Relaxed surfaces of Bi2TeO6 (Cmce)

Miller indices refer to the conventional cell with roughly a = 5.4 Å, b = 16.6 Å, c = 5.4 Å. A slab's termination, or an adsorbate's site, needn't be the most stable one. Unless it was free, the lattice is the bulk crystal's, which may come from another functional.

A (131) slab (16 Bi, 48 O and 8 Te atoms), relaxed in r2SCAN with the first 32 atoms held:
72
Lattice="7.6172 0 0 -1.9034 10.1027 0 0 0 26.4991" pbc="T T F"
O 1.904 3.412 10.877
O 5.713 3.46 10.91
O 6.009 6.278 10.892
O 3.809 7.566 11.416
Bi -0.05 4.524 11.579
Bi 1.854 1.327 11.696
Bi 3.858 4.468 11.661
Te 1.905 7.949 11.679
Te 5.713 7.949 11.679
Bi 5.762 1.271 11.778
O 0 8.332 11.942
O 0 2.335 12.448
O 3.808 2.383 12.481
O 5.417 9.62 12.466
O 1.904 6.489 12.987
O 2.201 9.285 12.954
O 5.416 4.459 13.545
O 5.713 7.255 13.512
O 5.712 1.259 14.019
O 2.2 4.124 14.033
O 1.904 1.306 14.051
O 0 5.412 14.557
Bi 3.758 2.371 14.721
Bi 0.049 2.314 14.803
Te 1.904 5.795 14.82
Te 5.713 5.795 14.82
Bi 3.759 9.276 14.838
Bi 0.05 9.22 14.92
O 3.808 6.179 15.083
O -0.001 0.229 15.622
O 3.808 0.182 15.589
O 1.608 7.467 15.607
O 0.349 1.477 7.295
O 5.423 8.698 7.354
O 1.902 5.562 7.604
O 2.264 8.457 7.675
O 5.831 5.735 7.752
Bi 0.374 6.707 8.359
Te 0.09 0.104 8.451
Bi 4.354 7.102 8.453
O 0.089 9.565 8.538
Bi 1.934 3.598 8.562
Bi 5.699 3.709 8.59
Te 1.971 10.011 8.617
O 5.729 0.426 8.687
O 3.533 1.705 8.771
O 3.846 4.52 9.325
O 0.009 4.585 9.353
O 5.601 8.575 9.831
O 0.223 1.183 9.998
O 1.557 6.692 10.349
O 2.039 9.502 10.441
O 5.578 4.242 16.058
O 6.06 7.052 16.15
O 1.68 2.459 16.501
O 2.016 5.169 16.668
O -0.009 9.16 17.146
O 3.771 9.224 17.174
O 5.988 1.936 17.728
O 3.792 3.216 17.812
Bi 7.587 0.043 17.937
Te 5.646 3.734 17.882
Bi 1.918 10.035 17.91
Te 1.814 3.538 18.048
O -0.089 4.179 17.961
Bi 3.263 6.642 18.046
Bi -0.374 7.037 18.141
O 1.786 8.009 18.748
O 5.353 5.287 18.824
O 5.715 8.182 18.895
O 2.194 5.047 19.145
O 1.554 2.165 19.204

A (111) slab (12 Bi, 36 O and 6 Te atoms), relaxed in r2SCAN with the first 20 atoms held:
54
Lattice="7.6172 0 0 1.9046 8.5472 0 0 0 25.3915" pbc="T T F"
O 5.714 8.518 10.736
O 7.618 0.877 10.943
Bi 5.664 3.244 11.433
Bi 1.954 3.222 11.53
O 3.809 4.458 11.761
O 7.618 4.514 11.774
O 1.608 6.835 12.001
O 6.009 6.704 12.578
O 3.809 8.094 12.592
Te 0 0 12.696
Te 3.809 0 12.696
O 5.713 0.453 12.799
O 3.512 1.844 12.813
O 7.913 1.712 13.391
O 1.904 4.033 13.618
O 5.713 4.09 13.63
Bi 7.568 5.326 13.862
Bi 3.858 5.303 13.959
O 1.904 7.67 14.449
O 3.808 0.029 14.656
O 4.097 1.473 7.24
Bi 5.277 3.484 7.796
Bi 1.648 3.903 7.76
O 7.659 5.169 7.815
O 3.657 4.948 7.905
O 5.402 7.418 8.449
O 7.334 2.33 8.457
O 2.336 7.453 8.595
Te 3.889 0.64 8.901
O 5.834 0.123 8.969
O 1.94 1.232 9.02
Te 7.687 0.626 9.093
O 4.323 2.439 9.556
O 1.803 4.674 9.734
O 5.743 4.682 9.696
Bi 3.901 6.11 9.738
Bi 7.584 6.004 9.866
Bi 1.938 2.544 15.525
Bi 5.621 2.437 15.654
O 3.779 3.865 15.696
O 7.719 3.873 15.657
O 5.199 6.108 15.835
Te 1.835 7.922 16.299
O 7.582 7.315 16.371
O 3.687 8.424 16.423
Te 5.633 7.907 16.49
O 7.186 1.094 16.797
O 4.119 1.129 16.943
O 2.188 6.217 16.934
O 5.865 3.599 17.487
O 1.863 3.378 17.577
Bi 7.874 4.644 17.632
Bi 4.245 5.063 17.595
O 5.425 7.074 18.152

A (101) slab (24 Bi, 72 O and 12 Te atoms), relaxed in r2SCAN with the first 36 atoms held:
108
Lattice="7.6172 0 0 0 16.6647 0 0 0 24.5739" pbc="T T F"
O 3.512 1.824 11.039
O 7.321 14.841 11.039
Te 0 0 11.335
Te 3.809 0 11.335
O 5.713 0.465 11.335
O 1.904 4.137 11.335
O 5.713 4.195 11.335
Bi 7.568 5.451 11.285
O 1.904 7.868 11.335
O 5.713 8.797 11.335
Bi 3.759 11.213 11.285
O 1.904 12.47 11.335
O 5.713 12.527 11.335
O 1.904 16.2 11.335
Bi 3.858 5.451 11.385
Bi 0.05 11.213 11.385
O 0.296 1.824 11.631
O 4.105 14.841 11.631
O 5.416 6.509 12.943
O 1.608 10.156 12.943
O 3.808 0.465 13.239
Bi 1.854 2.881 13.189
O 0 4.137 13.239
O 3.808 4.195 13.239
O 0 7.868 13.239
Te 1.904 8.332 13.239
Te 5.713 8.332 13.239
O 3.808 8.797 13.239
O 0 12.47 13.239
O 3.808 12.527 13.239
Bi 5.663 13.784 13.189
O 0 16.2 13.239
Bi 5.762 2.881 13.289
Bi 1.954 13.784 13.289
O 2.2 6.509 13.535
O 6.009 10.156 13.535
O 7.131 1.742 7.081
O 3.322 14.922 7.081
O 1.887 4.3 7.43
O 5.696 12.365 7.43
O 1.825 0.517 7.465
O 5.54 4.505 7.529
O 1.731 12.16 7.529
O 5.634 16.147 7.465
Bi 3.497 5.59 7.645
O 6.019 7.922 7.588
O 2.211 8.743 7.588
Bi 7.306 11.075 7.645
Te 7.527 0.061 7.65
O 4.025 1.756 7.744
Bi 7.326 5.755 7.714
Bi 3.517 10.909 7.714
O 0.217 14.908 7.744
Te 3.719 16.603 7.65
Bi 5.616 3.009 9.127
O 1.618 6.508 9.098
O 5.427 10.157 9.098
Bi 1.807 13.655 9.127
Bi 1.866 2.995 9.26
O 7.579 4.243 9.331
O 3.77 12.421 9.331
Bi 5.675 13.67 9.26
O 3.734 4.284 9.353
Te 2.004 8.34 9.399
Te 5.812 8.325 9.399
O 7.543 12.381 9.353
O 7.579 0.571 9.455
O 3.925 7.719 9.497
O 0.117 8.945 9.497
O 3.771 16.094 9.455
O 6.248 6.484 9.674
O 2.44 10.18 9.674
O 7.082 1.848 14.9
O 3.273 14.817 14.9
O 1.787 0.613 15.077
O 5.75 7.762 15.119
O 1.942 8.903 15.119
O 5.596 16.052 15.077
Te 7.517 0.008 15.175
O 1.979 4.049 15.221
O 5.751 4.089 15.243
O 1.942 12.576 15.243
O 5.787 12.616 15.221
Te 3.709 16.657 15.175
Bi 3.846 5.337 15.314
Bi 0.038 11.327 15.314
Bi 0.097 5.323 15.447
Bi 3.906 11.342 15.447
O 4.094 1.825 15.476
O 0.286 14.84 15.476
O 1.687 6.576 16.83
O 5.496 10.089 16.83
Bi 6.004 2.577 16.86
Bi 2.216 2.743 16.929
Te 5.803 8.271 16.923
Te 1.994 8.394 16.923
Bi 6.024 13.922 16.929
Bi 2.195 14.088 16.86
O 7.31 0.41 16.986
O 0.173 3.828 17.044
O 3.981 12.837 17.044
O 3.502 16.254 16.986
O 3.826 4.033 17.144
O 3.888 7.815 17.109
O 0.079 8.85 17.109
O 0.017 12.632 17.144
O 6.199 6.59 17.493
O 2.39 10.075 17.493

A (130) slab (12 Bi, 36 O and 6 Te atoms), relaxed in r2SCAN with the first 22 atoms held:
54
Lattice="5.3858 0 0 0 11.6066 0 0 0 26.6665" pbc="T T F"
O 3.112 8.423 11.097
O 1.346 10.335 11.076
O 0.419 1.309 11.702
O 4.039 11.003 11.723
O 1.346 3.908 12.346
Bi 2.763 5.789 12.294
Bi 2.623 2.068 12.438
O 4.039 3.949 12.387
Te 2.693 9.732 12.366
O 4.967 6.548 13.031
O 1.346 8.461 13.01
O 2.274 11.041 13.636
O 4.039 9.128 13.657
Bi 5.315 3.914 14.228
O 1.346 2.033 14.28
O 4.039 2.074 14.32
Te 0 7.857 14.3
Bi 0.07 0.193 14.372
O 1.346 6.586 14.943
O 3.112 4.673 14.964
O 4.039 7.253 15.59
O 0.419 9.166 15.569
O 2.932 2.994 7.378
O 3.217 0.143 7.552
Te 2.7 1.621 8.52
O 4.034 7.758 8.473
Bi 2.695 5.991 8.574
O 1.426 7.7 8.565
Bi 2.804 9.545 8.711
O 1.177 0.467 9.018
O 4.863 10.121 9.365
O 4.107 1.335 9.835
O 2.126 2.826 9.927
Bi 5.376 7.664 10.217
O 1.297 5.672 10.299
O 3.957 5.829 10.364
Te 5.364 11.589 10.435
Bi 0.142 3.81 10.531
Bi 2.835 2.172 16.136
Te 2.671 5.999 16.231
O 1.264 0.153 16.303
O 3.99 0.31 16.367
Bi 2.683 9.924 16.449
O 4.819 3.156 16.74
O 1.414 4.647 16.831
O 2.17 7.467 17.302
O 3.869 5.514 17.648
Bi 0.111 8.043 17.955
Te 0.007 4.361 18.147
O 4.119 9.888 18.101
Bi 0.002 11.598 18.093
O 1.341 9.83 18.194
O 0.524 5.839 19.114
O 0.239 2.988 19.288

A (010) slab (8 Bi, 24 O and 4 Te atoms), relaxed in r2SCAN with the first 16 atoms held:
36
Lattice="5.3866 0 0 0 5.3858 0 0 0 31.0669" pbc="T T F"
O 1.347 4.039 11.832
O 4.04 4.039 11.832
O 0 0.419 13.191
O 2.693 2.274 13.191
Bi 2.693 0.07 14.248
Bi 0 2.623 14.248
O 1.347 1.346 15.505
O 4.04 1.346 15.505
O 1.347 4.039 15.562
O 4.04 4.039 15.562
Bi 2.693 2.763 16.819
Bi 0 5.315 16.819
O 0 3.112 17.876
O 2.693 4.967 17.876
O 1.347 1.346 19.235
O 4.04 1.346 19.235
O 1.347 4.039 7.178
O 4.04 4.039 7.178
Bi 0 3.017 8.296
Bi 2.693 5.062 8.296
O 2.693 3.212 9.549
O 0 4.867 9.549
O 1.347 1.346 10.869
O 4.04 1.346 10.869
Te 0 0.001 11.362
Te 2.693 2.692 11.362
Te 2.693 -0.001 19.704
Te 0 2.693 19.704
O 1.347 4.039 20.198
O 4.04 4.039 20.198
O 2.693 0.519 21.518
O 0 2.174 21.518
Bi 0 0.324 22.771
Bi 2.693 2.369 22.771
O 1.347 1.346 23.889
O 4.04 1.346 23.889

A (131) slab (24 Bi, 72 O and 12 Te atoms), relaxed in r2SCAN with the first 36 atoms held:
108
Lattice="7.6172 0 0 -1.9034 10.1027 0 0 0 32.7815" pbc="T T F"
O 5.416 4.459 13.545
O 5.713 7.255 13.512
O 5.712 1.259 14.019
O 2.2 4.124 14.033
O 1.904 1.306 14.051
O 0 5.412 14.557
Bi 3.758 2.371 14.721
Bi 0.049 2.314 14.803
Te 1.904 5.795 14.82
Te 5.713 5.795 14.82
Bi 3.759 9.276 14.838
Bi 0.05 9.22 14.92
O 3.808 6.179 15.083
O -0.001 0.229 15.622
O 3.808 0.182 15.589
O 1.608 7.467 15.607
O 5.712 4.335 16.128
O 6.009 7.132 16.096
O 1.607 2.305 16.686
O 1.904 5.102 16.654
O 6.008 1.97 17.174
O 0 9.208 17.16
O 3.808 9.255 17.192
O 3.808 3.258 17.699
Bi 3.857 0.161 17.944
Bi 7.566 0.217 17.862
Te 1.903 3.642 17.961
Te 5.712 3.642 17.961
Bi -0.05 7.123 17.979
Bi 3.858 7.066 18.061
O -0.001 4.025 18.224
O 5.416 5.313 18.748
O 5.712 8.131 18.73
O 1.904 8.178 18.763
O 2.2 4.978 19.237
O 1.903 2.181 19.269
O 0.439 1.461 7.428
O 5.445 8.701 7.394
O 1.997 5.721 7.623
O 5.797 5.764 7.694
O 2.143 8.547 7.677
Bi 0.373 6.796 8.346
Bi 4.252 7.033 8.378
Te 0.038 0.077 8.534
Bi 1.975 3.679 8.494
Bi 5.742 3.737 8.529
O 5.67 0.502 8.582
Te 1.926 10.046 8.723
O 0.039 9.563 8.854
O 3.463 1.724 8.97
O 0.042 4.651 9.25
O 3.878 4.577 9.259
O 5.375 8.585 9.882
O 0.088 1.15 10.103
O 1.486 6.737 10.352
O 2.207 9.472 10.505
O 1.897 3.467 10.754
O 5.782 3.501 10.772
O 5.943 6.256 10.929
Bi -0.008 4.583 11.522
Bi 3.909 4.49 11.605
O 3.72 7.443 11.593
Bi 5.878 1.265 11.737
Bi 1.864 1.405 11.683
Te 1.841 7.947 11.744
Te 5.635 7.935 11.697
O -0.073 8.444 11.825
O 3.806 2.442 12.449
O 0.035 2.395 12.46
O 5.295 9.588 12.523
O 1.734 6.451 12.954
O 2.085 9.238 13.057
O 5.531 0.199 19.725
O 5.882 2.986 19.828
O -0.037 7.042 20.321
O 3.81 6.995 20.332
O 0.418 9.952 20.259
O 0.072 0.993 20.957
Te 5.775 1.49 21.038
Bi 1.738 8.172 21.045
Te 1.981 1.502 21.084
Bi 5.752 8.031 21.098
O 3.896 1.994 21.189
Bi 3.707 4.947 21.176
Bi 0.007 4.854 21.26
O 1.673 3.181 21.853
O 1.834 5.936 22.01
O 5.719 5.97 22.028
O 3.506 10.068 22.277
O 6.13 2.7 22.43
O -0.09 8.287 22.679
O 2.241 0.852 22.9
O -0.043 4.786 23.532
O 3.738 4.86 23.522
O 4.153 7.713 23.812
O 5.674 9.976 23.928
Te 3.786 9.494 24.059
O 1.946 8.935 24.199
Te -0.039 9.36 24.248
Bi 1.874 5.7 24.252
Bi 5.641 5.758 24.287
Bi 3.364 2.404 24.403
Bi -0.375 2.641 24.436
O 5.473 0.89 25.105
O 1.819 3.673 25.088
O 5.619 3.716 25.158
O 2.171 0.736 25.388
O -0.44 7.976 25.354
